Relaxed structures: Fm-3m ThP(100) on Fd-3m Si(100)

8 cells of ThP(100) on 9 of Si(100), with [010] along [011]; the film is strained by −1.6% and −1.6% in the plane and +0.5% along its normal. The learned potential PET-MAD placed the film on the substrate, for up to three pairs of terminations. DFT then relaxed up to 6 Å on each side of the interface, with the rest of the substrate held and the rest of the film rigid, and the same atoms of each slab alone.

The interface (18 H, 32 P, 153 Si and 32 Th atoms), relaxed in r2SCAN+rVV10:
235
Lattice="11.5209 0 0 0 11.5209 0 0 0 48" pbc="T T F"
H 1.923 1.66 6.934
H 5.763 1.66 6.934
H 9.603 1.66 6.934
H 1.923 5.5 6.934
H 5.763 5.5 6.934
H 9.603 5.5 6.934
H 1.923 9.34 6.934
H 5.763 9.34 6.934
H 9.603 9.34 6.934
H 1.915 3.691 8.084
H 5.755 3.691 8.084
H 9.595 3.691 8.084
H 1.915 7.531 8.084
H 5.755 7.531 8.084
H 9.595 7.531 8.084
H 1.915 11.371 8.084
H 5.755 11.371 8.084
H 9.595 11.371 8.084
Si 1.92 2.223 8.308
Si 5.76 2.223 8.308
Si 9.6 2.223 8.308
Si 1.92 6.063 8.308
Si 5.76 6.063 8.308
Si 9.6 6.063 8.308
Si 1.92 9.904 8.308
Si 5.76 9.904 8.308
Si 9.6 9.904 8.308
Si 3.839 1.896 9.599
Si 7.679 1.896 9.599
Si 11.52 1.896 9.599
Si 3.839 5.736 9.599
Si 7.679 5.736 9.599
Si 11.52 5.736 9.599
Si 3.839 9.576 9.599
Si 7.679 9.576 9.599
Si 11.52 9.576 9.599
Si 0 3.818 10.956
Si 3.841 3.818 10.956
Si 7.681 3.818 10.956
Si 0 7.658 10.956
Si 3.841 7.658 10.956
Si 7.681 7.658 10.956
Si 0 11.498 10.956
Si 3.841 11.498 10.956
Si 7.681 11.498 10.956
Si 1.92 0.002 12.311
Si 5.76 0.002 12.311
Si 9.6 0.002 12.311
Si 1.92 3.842 12.311
Si 5.76 3.842 12.311
Si 9.6 3.842 12.311
Si 1.92 7.683 12.311
Si 5.76 7.683 12.311
Si 9.6 7.683 12.311
Si 1.92 1.92 13.666
Si 5.76 1.92 13.666
Si 9.601 1.92 13.666
Si 1.92 5.76 13.666
Si 5.76 5.76 13.666
Si 9.601 5.76 13.666
Si 1.92 9.601 13.666
Si 5.76 9.601 13.666
Si 9.601 9.601 13.666
Si 0 1.92 15.024
Si 3.84 1.92 15.024
Si 7.681 1.92 15.024
Si 0 5.76 15.024
Si 3.84 5.76 15.024
Si 7.681 5.76 15.024
Si 0 9.601 15.024
Si 3.84 9.601 15.024
Si 7.681 9.601 15.024
Si 0 0 16.382
Si 3.84 0 16.382
Si 7.681 0 16.382
Si 0 3.84 16.382
Si 3.84 3.84 16.382
Si 7.681 3.84 16.382
Si 0 7.681 16.382
Si 3.84 7.681 16.382
Si 7.681 7.681 16.382
Si 1.92 0 17.739
Si 5.76 0 17.739
Si 9.601 0 17.739
Si 1.92 3.84 17.739
Si 5.76 3.84 17.739
Si 9.601 3.84 17.739
Si 1.92 7.681 17.739
Si 5.76 7.681 17.739
Si 9.601 7.681 17.739
Si 1.92 1.92 19.097
Si 5.76 1.92 19.097
Si 9.601 1.92 19.097
Si 1.92 5.76 19.097
Si 5.76 5.76 19.097
Si 9.601 5.76 19.097
Si 1.92 9.601 19.097
Si 5.76 9.601 19.097
Si 9.601 9.601 19.097
Si 0 1.92 20.455
Si 3.84 1.92 20.455
Si 7.681 1.92 20.455
Si 0 5.76 20.455
Si 3.84 5.76 20.455
Si 7.681 5.76 20.455
Si 0 9.601 20.455
Si 3.84 9.601 20.455
Si 7.681 9.601 20.455
Si 0 0 21.813
Si 3.84 0 21.813
Si 7.681 0 21.813
Si 0 3.84 21.813
Si 3.84 3.84 21.813
Si 7.681 3.84 21.813
Si 0 7.681 21.813
Si 3.84 7.681 21.813
Si 7.681 7.681 21.813
Si 1.92 0 23.17
Si 5.76 0 23.17
Si 9.601 0 23.17
Si 1.92 3.84 23.17
Si 5.76 3.84 23.17
Si 9.601 3.84 23.17
Si 1.92 7.681 23.17
Si 5.76 7.681 23.17
Si 9.601 7.681 23.17
Si 1.92 1.92 24.528
Si 5.76 1.92 24.528
Si 9.601 1.92 24.528
Si 1.92 5.76 24.528
Si 5.76 5.76 24.528
Si 9.601 5.76 24.528
Si 1.92 9.601 24.528
Si 5.76 9.601 24.528
Si 9.601 9.601 24.528
Si 0.005 1.831 25.858
Si 7.681 1.947 25.921
Si 3.836 1.968 25.87
Si 3.836 5.711 25.87
Si 7.681 5.733 25.921
Si 0.005 5.848 25.858
Si -0.001 9.6 25.864
Si 3.824 9.6 25.898
Si 7.699 9.6 25.93
Si 0.01 3.839 26.994
Si 3.816 0.06 27.197
Si 3.816 7.619 27.197
Si 7.717 0.032 27.288
Si 3.901 3.839 27.312
Si 7.717 7.647 27.289
Si 0.02 7.761 27.298
Si 0.019 11.438 27.298
Si 7.663 3.84 27.357
Si 1.846 3.838 28.398
Si 5.73 0.048 28.529
Si 9.736 3.839 28.461
Si 5.73 7.629 28.53
Si 1.954 0.02 28.68
Si 9.63 0.021 28.704
Si 1.953 7.657 28.679
Si 9.631 7.657 28.704
Si 5.759 3.839 28.822
Si 5.21 9.599 29.65
Si 1.304 2.024 29.755
Si 10.403 2.02 29.774
Si 1.304 5.653 29.755
Si 10.403 5.658 29.775
Si 2.854 9.599 29.899
Si 5.247 1.77 30.033
Si 5.245 5.907 30.033
Si 9.908 9.6 30.05
Th 0.148 3.837 32.036
Th 3.023 1.031 32.084
Th 3.023 6.642 32.085
P 5.973 0.926 32.225
Th 8.857 0.993 32.152
Th 5.887 3.836 32.199
P 5.973 6.746 32.224
Th 8.857 6.68 32.154
P 3.082 9.597 32.247
P 8.85 9.597 32.162
Th 0.236 9.597 32.316
P 0.178 0.889 32.429
P 3.035 3.836 32.424
P 8.73 3.837 32.369
P 0.177 6.785 32.429
Th 5.998 9.597 32.437
P 3.045 0.955 35.097
P 8.806 0.96 35.1
P 0.154 3.837 35.064
P 5.916 3.837 35.13
P 3.045 6.719 35.098
P 8.806 6.714 35.1
Th 5.923 0.951 35.213
Th 8.801 3.837 35.244
Th 5.922 6.722 35.214
P 0.163 9.597 35.183
Th 8.796 9.597 35.237
Th 0.163 0.966 35.268
Th 3.028 3.837 35.257
Th 0.163 6.708 35.268
Th 3.065 9.597 35.273
P 5.92 9.597 35.28
P 0.154 0.955 38.139
Th 3.037 0.956 38.128
P 5.915 0.955 38.139
Th 8.797 0.956 38.128
Th 0.156 3.836 38.128
P 3.035 3.835 38.139
Th 5.917 3.836 38.128
P 8.795 3.835 38.139
P 0.154 6.715 38.139
Th 3.037 6.716 38.128
P 5.915 6.715 38.139
Th 8.797 6.716 38.128
Th 0.156 9.597 38.128
P 3.035 9.596 38.139
Th 5.917 9.597 38.128
P 8.795 9.596 38.139
Th 0.155 0.949 40.936
Th 5.915 0.949 40.936
Th 3.035 3.829 40.936
Th 8.795 3.829 40.936
Th 0.155 6.709 40.936
Th 5.915 6.709 40.936
Th 3.035 9.59 40.936
Th 8.795 9.59 40.936
P 3.036 0.951 41.141
P 8.796 0.951 41.141
P 0.155 3.831 41.141
P 5.916 3.831 41.141
P 3.036 6.711 41.141
P 8.796 6.711 41.141
P 0.155 9.591 41.141
P 5.916 9.591 41.141

The strained slab of Fm-3m ThP(100) alone (32 P and 32 Th atoms), relaxed in r2SCAN+rVV10:
64
Lattice="11.5209 0 0 0 11.5209 0 0 0 22.4" pbc="T T F"
P 0.165 0.954 6.701
P 5.925 0.954 6.701
P 3.045 3.834 6.701
P 8.806 3.834 6.701
P 0.165 6.714 6.701
P 5.925 6.714 6.701
P 3.045 9.594 6.701
P 8.806 9.594 6.701
Th 3.045 0.954 6.927
Th 8.805 0.954 6.927
Th 0.165 3.834 6.927
Th 5.925 3.834 6.926
Th 3.045 6.715 6.927
Th 8.805 6.715 6.927
Th 0.165 9.595 6.926
Th 5.925 9.595 6.927
Th 0.164 0.956 9.737
P 3.045 0.956 9.736
Th 5.925 0.956 9.737
P 8.805 0.956 9.736
P 0.164 3.836 9.736
Th 3.045 3.836 9.736
P 5.925 3.836 9.736
Th 8.805 3.836 9.737
Th 0.164 6.716 9.737
P 3.045 6.716 9.736
Th 5.925 6.716 9.737
P 8.805 6.716 9.736
P 0.164 9.597 9.736
Th 3.045 9.597 9.737
P 5.925 9.597 9.736
Th 8.805 9.596 9.737
P 0.163 0.958 12.664
Th 3.045 0.959 12.653
P 5.924 0.958 12.664
Th 8.806 0.959 12.653
Th 0.165 3.839 12.653
P 3.043 3.838 12.664
Th 5.926 3.839 12.653
P 8.804 3.838 12.664
P 0.163 6.718 12.664
Th 3.045 6.719 12.653
P 5.924 6.718 12.664
Th 8.806 6.719 12.653
Th 0.165 9.6 12.653
P 3.043 9.598 12.664
Th 5.926 9.6 12.653
P 8.804 9.598 12.664
Th 0.164 0.952 15.461
Th 5.924 0.952 15.461
Th 3.044 3.832 15.461
Th 8.804 3.832 15.461
Th 0.164 6.712 15.461
Th 5.924 6.712 15.461
Th 3.044 9.593 15.461
Th 8.804 9.593 15.461
P 3.045 0.953 15.666
P 8.805 0.953 15.666
P 0.164 3.834 15.666
P 5.925 3.834 15.666
P 3.045 6.714 15.666
P 8.805 6.714 15.666
P 0.164 9.594 15.666
P 5.925 9.594 15.666
